Relaxed structures: FrPb2F5

In FrPb2F5, every Pb atom was replaced by Ge, Sr or Ba. Each began in the structure of FrPb2F5, and the atoms and the lattice relaxed within its symmetry.

FrPb2F5 (I4/mmm), relaxed in PBEsol (our DFT code):
{"group": "I4/mmm", "cell": {"a": 4.743, "c": 14.109}, "sites": [["F", "2b", 0, 0, 0.5], ["F", "8g", 0, 0.5, 0.1412], ["Fr", "2a", 0, 0, 0], ["Pb", "4e", 0, 0, 0.3348]]}

FrPb2F5 (I4/mmm), relaxed in r2SCAN+SOC (our DFT code):
{"group": "I4/mmm", "cell": {"a": 4.757, "c": 13.998}, "sites": [["F", "2b", 0, 0, 0.5], ["F", "8g", 0, 0.5, 0.1414], ["Fr", "2a", 0, 0, 0], ["Pb", "4e", 0, 0, 0.3331]]}

FrPb2F5 (I4/mmm), relaxed in MS0 (VASP):
{"group": "I4/mmm", "cell": {"a": 4.772, "c": 14.235}, "sites": [["F", "2b", 0, 0, 0.5], ["F", "8g", 0, 0.5, 0.1417], ["Fr", "2a", 0, 0, 0], ["Pb", "4e", 0, 0, 0.3352]]}

FrPb2F5 (I4/mmm), relaxed in HSE06 (our DFT code):
{"group": "I4/mmm", "cell": {"a": 4.791, "c": 14.828}, "sites": [["F", "2b", 0, 0, 0.5], ["F", "8g", 0, 0.5, 0.1374], ["Fr", "2a", 0, 0, 0], ["Pb", "4e", 0, 0, 0.3425]]}

FrGe2F5 (I4/mmm), relaxed in PBEsol (our DFT code):
{"group": "I4/mmm", "cell": {"a": 4.384, "c": 14.449}, "sites": [["F", "2b", 0, 0, 0.5], ["F", "8g", 0, 0.5, 0.1413], ["Fr", "2a", 0, 0, 0], ["Ge", "4e", 0, 0, 0.3485]]}

FrGe2F5 (I4/mmm), relaxed in r2SCAN+SOC (our DFT code):
{"group": "I4/mmm", "cell": {"a": 4.403, "c": 14.191}, "sites": [["F", "2b", 0, 0, 0.5], ["F", "8g", 0, 0.5, 0.1425], ["Fr", "2a", 0, 0, 0], ["Ge", "4e", 0, 0, 0.345]]}

FrGe2F5 (I4/mmm), relaxed in MS0 (VASP):
{"group": "I4/mmm", "cell": {"a": 4.409, "c": 14.367}, "sites": [["F", "2b", 0, 0, 0.5], ["F", "8g", 0, 0.5, 0.143], ["Fr", "2a", 0, 0, 0], ["Ge", "4e", 0, 0, 0.3468]]}

FrGe2F5 (I4/mmm), relaxed in HSE06 (our DFT code):
{"group": "I4/mmm", "cell": {"a": 4.425, "c": 15.121}, "sites": [["F", "2b", 0, 0, 0.5], ["F", "8g", 0, 0.5, 0.1356], ["Fr", "2a", 0, 0, 0], ["Ge", "4e", 0, 0, 0.3549]]}

FrSr2F5 (I4/mmm), relaxed in PBEsol (our DFT code):
{"group": "I4/mmm", "cell": {"a": 4.707, "c": 14.602}, "sites": [["F", "2b", 0, 0, 0.5], ["F", "8g", 0, 0.5, 0.1521], ["Fr", "2a", 0, 0, 0], ["Sr", "4e", 0, 0, 0.3388]]}

FrSr2F5 (I4/mmm), relaxed in r2SCAN+SOC (our DFT code):
{"group": "I4/mmm", "cell": {"a": 4.735, "c": 14.501}, "sites": [["F", "2b", 0, 0, 0.5], ["F", "8g", 0, 0.5, 0.1535], ["Fr", "2a", 0, 0, 0], ["Sr", "4e", 0, 0, 0.3358]]}

FrSr2F5 (I4/mmm), relaxed in MS0 (VASP):
{"group": "I4/mmm", "cell": {"a": 4.756, "c": 14.668}, "sites": [["F", "2b", 0, 0, 0.5], ["F", "8g", 0, 0.5, 0.1531], ["Fr", "2a", 0, 0, 0], ["Sr", "4e", 0, 0, 0.3374]]}

FrSr2F5 (I4/mmm), relaxed in HSE06 (our DFT code):
{"group": "I4/mmm", "cell": {"a": 4.747, "c": 15.111}, "sites": [["F", "2b", 0, 0, 0.5], ["F", "8g", 0, 0.5, 0.1518], ["Fr", "2a", 0, 0, 0], ["Sr", "4e", 0, 0, 0.3424]]}

FrBa2F5 (I4/mmm), relaxed in PBEsol (our DFT code):
{"group": "I4/mmm", "cell": {"a": 4.978, "c": 14.523}, "sites": [["Ba", "4e", 0, 0, 0.3299], ["F", "2b", 0, 0, 0.5], ["F", "8g", 0, 0.5, 0.1492], ["Fr", "2a", 0, 0, 0]]}

FrBa2F5 (I4/mmm), relaxed in r2SCAN+SOC (our DFT code):
{"group": "I4/mmm", "cell": {"a": 5.011, "c": 14.322}, "sites": [["Ba", "4e", 0, 0, 0.3252], ["F", "2b", 0, 0, 0.5], ["F", "8g", 0, 0.5, 0.1505], ["Fr", "2a", 0, 0, 0]]}

FrBa2F5 (I4/mmm), relaxed in MS0 (VASP):
{"group": "I4/mmm", "cell": {"a": 5.014, "c": 14.531}, "sites": [["Ba", "4e", 0, 0, 0.3285], ["F", "2b", 0, 0, 0.5], ["F", "8g", 0, 0.5, 0.1499], ["Fr", "2a", 0, 0, 0]]}

FrBa2F5 (I4/mmm), relaxed in HSE06 (our DFT code):
{"group": "I4/mmm", "cell": {"a": 5.037, "c": 15.106}, "sites": [["Ba", "4e", 0, 0, 0.3346], ["F", "2b", 0, 0, 0.5], ["F", "8g", 0, 0.5, 0.1492], ["Fr", "2a", 0, 0, 0]]}

FrBa2F5 (I4/mmm), held on the lattice of FrPb2F5, relaxed in r2SCAN (our DFT code):
{"group": "I4/mmm", "cell": {"a": 4.762, "c": 14.01}, "sites": [["Ba", "4e", 0, 0, 0.3151], ["F", "2b", 0, 0, 0.5], ["F", "8g", 0, 0.5, 0.1497], ["Fr", "2a", 0, 0, 0]]}

FrBa2F5 (I4/mmm), held on the lattice of FrPb2F5, relaxed in PBEsol (our DFT code):
{"group": "I4/mmm", "cell": {"a": 4.743, "c": 14.109}, "sites": [["Ba", "4e", 0, 0, 0.319], ["F", "2b", 0, 0, 0.5], ["F", "8g", 0, 0.5, 0.1488], ["Fr", "2a", 0, 0, 0]]}

FrBa2F5 (I4/mmm), held on the lattice of FrPb2F5, relaxed in r2SCAN+SOC (our DFT code):
{"group": "I4/mmm", "cell": {"a": 4.757, "c": 13.997}, "sites": [["Ba", "4e", 0, 0, 0.3148], ["F", "2b", 0, 0, 0.5], ["F", "8g", 0, 0.5, 0.1497], ["Fr", "2a", 0, 0, 0]]}

FrBa2F5 (I4/mmm), held on the lattice of FrPb2F5, relaxed in MS0 (VASP):
{"group": "I4/mmm", "cell": {"a": 4.771, "c": 14.236}, "sites": [["Ba", "4e", 0, 0, 0.3191], ["F", "2b", 0, 0, 0.5], ["F", "8g", 0, 0.5, 0.1495], ["Fr", "2a", 0, 0, 0]]}

FrBa2F5 (I4/mmm), held on the lattice of FrPb2F5, relaxed in HSE06 (our DFT code):
{"group": "I4/mmm", "cell": {"a": 4.791, "c": 14.85}, "sites": [["Ba", "4e", 0, 0, 0.3256], ["F", "2b", 0, 0, 0.5], ["F", "8g", 0, 0.5, 0.1499], ["Fr", "2a", 0, 0, 0]]}
